Relaxed surfaces of Zr3MoN6 (Cmc21)

Miller indices refer to the conventional cell with roughly a = 8.6 Å, b = 10.9 Å, c = 5.3 Å. A slab's termination, or an adsorbate's site, needn't be the most stable one. Unless it was free, the lattice is the bulk crystal's, which may come from another functional.

A (110) slab (4 Mo, 24 N and 12 Zr atoms), relaxed in r2SCAN:
40
Lattice="5.311 0 0 0 6.9393 0 0 0 27.9072" pbc="T T F"
N 1.361 2.732 7.612
N 1.357 5.897 7.808
Zr 2.216 0.821 8.076
Mo 2.118 4.295 8.336
N 3.919 4.28 8.583
N 3.886 0.772 9.213
Zr 5.074 2.578 9.222
N 1.183 0.975 9.777
Zr 0.055 6.091 9.912
N 1.262 4.144 10.017
N 3.986 2.828 11.091
Zr 2.715 0.811 11.262
N 3.887 5.937 11.496
N 1.222 6.194 11.801
Zr 2.401 4.468 11.88
N 1.482 2.474 12.51
Mo 4.912 2.554 12.64
N 3.991 1.098 13.264
Zr 5.065 6.114 13.281
N 4.201 3.929 13.67
N 1.546 4.649 14.237
N 1.335 0.54 14.644
Zr 2.41 2.464 14.626
Mo 2.256 6.023 15.267
N 4.137 6.103 15.397
Zr 5.056 4.11 16.027
N 3.878 2.384 16.106
N 1.231 2.641 16.411
Zr 0.06 0.828 16.646
N 1.33 5.749 16.817
N 3.918 4.434 17.89
Zr 2.711 2.487 17.995
N 3.838 0.663 18.13
N 1.23 0.867 18.694
Zr 2.419 6 18.685
N 1.264 4.298 19.324
Mo 4.774 4.283 19.572
Zr 4.871 0.817 19.832
N 4.013 2.68 20.099
N 4.017 5.846 20.295
